Relaxed crystal structures

AgIO3 (Pbca), relaxed in r2SCAN+rVV10:
{"group": "Pbca", "cell": {"a": 5.367, "b": 7.411, "c": 15.127}, "sites": [["Ag", "8c", 0.2398, 0.1542, 0.2109], ["I", "8c", 0.2243, 0.5969, 0.9189], ["O", "8c", 0.0134, 0.7099, 0.4137], ["O", "8c", 0.0164, 0.5777, 0.0878], ["O", "8c", 0.1718, 0.0968, 0.8037]]}

AgTiIO6 (P312), relaxed in r2SCAN+rVV10:
{"group": "P312", "cell": {"a": 5.16, "c": 5.016}, "sites": [["Ag", "1a", 0, 0, 0], ["Ti", "1d", "1/3", "2/3", 0.5], ["I", "1f", "2/3", "1/3", 0.5], ["O", "6l", 0.3854, 0.0116, 0.2885]]}

Ag2AlIO6 (R3), relaxed in r2SCAN+rVV10:
{"group": "R3", "cell": {"a": 5.053, "c": 16.875}, "sites": [["Ag", "3a", 0, 0, 0.356], ["Ag", "3a", 0, 0, 0.6444], ["Al", "3a", 0, 0, 0.1649], ["I", "3a", 0, 0, 0.8371], ["O", "9b", 0.3311, 0.0499, 0.2316], ["O", "9b", 0.6735, 0.9558, 0.772]]}

Ag2AlIO6 (Fm-3m), relaxed in r2SCAN+rVV10:
{"group": "Fm-3m", "cell": {"a": 7.563}, "sites": [["Ag", "8c", 0.25, 0.25, 0.25], ["Al", "4a", 0, 0, 0], ["I", "4b", 0.5, 0.5, 0.5], ["O", "24e", 0.2535, 0, 0]]}

Na2AlIO6 (Fm-3m), relaxed in r2SCAN+rVV10:
{"group": "Fm-3m", "cell": {"a": 7.466}, "sites": [["Na", "8c", 0.25, 0.25, 0.25], ["Al", "4a", 0, 0, 0], ["I", "4b", 0.5, 0.5, 0.5], ["O", "24e", 0.2526, 0, 0]]}

Na2AlIO6 (R3), relaxed in r2SCAN+rVV10:
{"group": "R3", "cell": {"a": 5.055, "c": 15.703}, "sites": [["Na", "3a", 0, 0, 0.356], ["Na", "3a", 0, 0, 0.6399], ["Al", "3a", 0, 0, 0.1607], ["I", "3a", 0, 0, 0.8362], ["O", "9b", 0.3312, 0.0509, 0.2343], ["O", "9b", 0.678, 0.9568, 0.765]]}

Ag2SiO3 (Cmc21), relaxed in r2SCAN+rVV10:
{"group": "Cmc2_1", "cell": {"a": 9.637, "b": 6.673, "c": 4.927}, "sites": [["Ag", "8b", 0.1503, 0.3983, 0], ["Si", "4a", 0, 0.1379, 0.5082], ["O", "8b", 0.1398, 0.2613, 0.4452], ["O", "4a", 0, 0.0738, 0.8333]]}
